Relaxed point defects in SnTi2O6 (P-31m)

Each is one defect in a periodic cell, named by the atoms that it adds and removes. Nearby atoms may have rearranged, and its site needn't be the most stable one. Unless it was free, the lattice is the bulk crystal's, which may come from another functional.

One O vacancy (O47Sn8Ti16, charge +2), loosely relaxed in r2SCAN:
71
Lattice="10.0247 0 0 5.0123 8.6816 0 2.5062 -4.3408 8.8972" pbc="T T T"
Sn 5.012 0.003 0.01
O 6.743 0 1.18
O 9.183 1.449 1.154
O 4.128 1.491 1.215
O 11.722 2.812 1.185
O 6.69 2.85 1.151
O 9.264 4.327 1.162
O 4.253 4.353 1.165
O 11.701 5.831 1.151
O 6.71 5.869 1.187
O 9.138 7.188 1.212
O 14.19 7.225 1.151
Ti 5.126 2.949 2.167
Ti 10.046 2.859 2.172
Ti 10.132 5.741 2.154
Ti 5.029 5.821 2.184
Ti 7.526 1.428 2.255
Ti 12.551 7.259 2.253
Ti 2.644 1.619 2.417
Ti 7.652 7.059 2.419
O 10.921 -1.394 3.183
O 10.926 1.41 3.189
O 10.831 4.31 3.25
O 5.883 -1.515 3.264
O 3.284 -0.004 3.26
O 8.304 0.004 3.288
O 5.883 1.51 3.266
O 8.411 2.829 3.259
O 13.446 2.922 3.341
O 5.833 4.375 3.251
O 8.439 5.762 3.349
O 13.419 5.853 3.256
Sn 5.031 -0.019 4.456
Sn 10.029 0.02 4.459
Sn 7.519 4.273 4.485
Sn 12.494 4.407 4.48
O 4.138 -1.5 5.637
O 9.135 -1.478 5.592
O 6.73 0.01 5.631
O 11.737 -0.012 5.621
O 4.119 1.464 5.599
O 9.154 1.504 5.635
O 6.631 2.836 5.63
O 11.645 2.86 5.626
O 9.238 4.337 5.642
O 14.222 4.345 5.582
O 6.65 5.807 5.621
O 11.628 5.849 5.643
Ti 9.972 -2.869 6.602
Ti 14.973 2.864 6.612
Ti 4.988 -2.896 6.7
Ti 7.499 -1.434 6.7
Ti 12.506 -1.448 6.667
Ti 7.501 1.444 6.694
Ti 12.508 1.433 6.694
Ti 10.028 2.904 6.675
O 8.352 -2.843 7.712
O 5.866 -1.496 7.736
O 10.864 -1.503 7.706
O 8.294 0.009 7.735
O 13.299 -0.012 7.73
O 5.851 1.505 7.716
O 10.881 1.498 7.728
O 13.359 2.842 7.711
O 15.656 4.336 7.68
O 3.337 -2.876 7.766
O 8.351 2.881 7.759
O 10.761 4.343 7.8
Sn 17.317 4.337 8.736
Sn 5.022 -0.01 8.874
Sn 10.04 0.013 8.874

One O vacancy (O47Sn8Ti16), loosely relaxed in r2SCAN:
71
Lattice="10.0247 0 0 5.0123 8.6816 0 2.5062 -4.3408 8.8972" pbc="T T T"
Sn 4.97 0 0.01
Sn 0.215 -0.003 0.14
O 6.708 0.002 1.178
O 4.09 1.485 1.192
O 9.067 1.619 1.158
O 11.661 2.836 1.18
O 6.648 2.874 1.153
O 4.205 4.311 1.179
O 9.223 4.371 1.183
O 11.657 5.812 1.157
O 6.652 5.852 1.172
O 14.077 7.068 1.156
O 9.105 7.196 1.196
Ti 7.53 1.433 2.219
Ti 5.096 2.919 2.19
Ti 9.977 2.892 2.207
Ti 4.962 5.79 2.191
Ti 10.106 5.753 2.209
Ti 12.533 7.245 2.217
Ti 2.563 1.591 2.353
Ti 7.585 7.095 2.352
O 10.87 -1.43 3.183
O 3.235 0.005 3.243
O 8.314 -0.003 3.245
O 10.866 1.425 3.183
O 5.84 -1.493 3.259
O 5.843 1.506 3.263
O 8.359 2.852 3.296
O 13.396 2.88 3.325
O 5.79 4.339 3.276
O 10.82 4.348 3.282
O 8.372 5.797 3.322
O 13.384 5.836 3.297
Sn 5.012 0.019 4.443
Sn 10.03 -0.021 4.451
Sn 7.485 4.3 4.498
Sn 12.543 4.382 4.497
O 4.154 -1.467 5.579
O 9.176 -1.513 5.619
O 6.75 -0.032 5.589
O 11.759 0.029 5.587
O 4.161 1.499 5.626
O 9.177 1.469 5.581
O 6.636 2.815 5.623
O 11.684 2.863 5.603
O 9.236 4.344 5.611
O 6.652 5.84 5.613
O 11.675 5.833 5.631
O 14.275 4.339 5.656
Ti 12.545 1.465 6.643
Ti 4.988 -2.873 6.661
Ti 10.054 -2.918 6.737
Ti 7.541 -1.457 6.656
Ti 12.537 -1.427 6.65
Ti 7.529 1.423 6.655
Ti 10.012 2.887 6.653
Ti 15.061 2.911 6.748
O 8.412 2.769 7.648
O 8.38 -2.86 7.742
O 3.4 -2.759 7.663
O 5.885 -1.492 7.71
O 10.886 -1.461 7.713
O 8.305 -0.013 7.721
O 13.308 0.014 7.717
O 5.876 1.461 7.722
O 10.902 1.502 7.706
O 13.386 2.86 7.74
O 15.889 4.337 7.748
O 10.75 4.341 7.762
Sn 5.007 -0.032 8.87
Sn 10.034 0.036 8.869

One O vacancy (O47Sn8Ti16, charge +1, atomic moments summing to 0.7 μB), loosely relaxed in r2SCAN:
71
Lattice="10.0247 0 0 5.0123 8.6816 0 2.5062 -4.3408 8.8972" pbc="T T T"
Sn 4.994 -0.005 0.015
O 6.728 -0.005 1.182
O 4.111 1.482 1.206
O 9.115 1.533 1.155
O 11.692 2.816 1.184
O 6.671 2.857 1.156
O 4.23 4.327 1.176
O 9.244 4.343 1.176
O 11.68 5.814 1.157
O 6.681 5.856 1.183
O 14.123 7.134 1.153
O 9.121 7.187 1.206
Ti 7.523 1.421 2.242
Ti 5.112 2.937 2.184
Ti 10.009 2.86 2.192
Ti 10.124 5.734 2.186
Ti 5.003 5.809 2.186
Ti 12.543 7.242 2.251
Ti 2.611 1.604 2.385
Ti 7.63 7.073 2.388
O 10.896 -1.412 3.177
O 10.899 1.406 3.18
O 5.861 -1.51 3.264
O 3.26 -0.004 3.256
O 8.311 -0.006 3.273
O 5.862 1.503 3.269
O 8.386 2.834 3.283
O 13.423 2.897 3.339
O 10.827 4.321 3.269
O 5.813 4.353 3.267
O 8.408 5.773 3.339
O 13.401 5.839 3.284
Sn 5.022 -0.005 4.45
Sn 10.035 -0.005 4.457
Sn 7.506 4.28 4.494
Sn 12.52 4.388 4.494
O 4.152 -1.487 5.61
O 9.163 -1.504 5.61
O 6.744 -0.019 5.61
O 11.753 0.005 5.605
O 4.147 1.48 5.618
O 9.173 1.479 5.61
O 6.638 2.818 5.626
O 11.667 2.856 5.619
O 9.241 4.335 5.629
O 14.253 4.335 5.623
O 6.655 5.82 5.614
O 11.655 5.835 5.642
Ti 4.987 -2.892 6.686
Ti 10.013 -2.895 6.666
Ti 7.517 -1.451 6.684
Ti 12.526 -1.445 6.659
Ti 7.521 1.426 6.674
Ti 12.524 1.444 6.674
Ti 10.02 2.891 6.671
Ti 15.019 2.877 6.679
O 8.374 -2.859 7.729
O 3.37 -2.819 7.713
O 5.88 -1.499 7.727
O 10.88 -1.487 7.711
O 8.304 -0.009 7.73
O 13.307 -0.002 7.725
O 5.87 1.475 7.721
O 10.895 1.494 7.722
O 8.384 2.814 7.701
O 13.379 2.848 7.728
O 15.799 4.331 7.718
O 10.758 4.337 7.786
Sn 5.016 -0.026 8.876
Sn 10.041 0.017 8.875
Sn 17.494 4.331 8.866
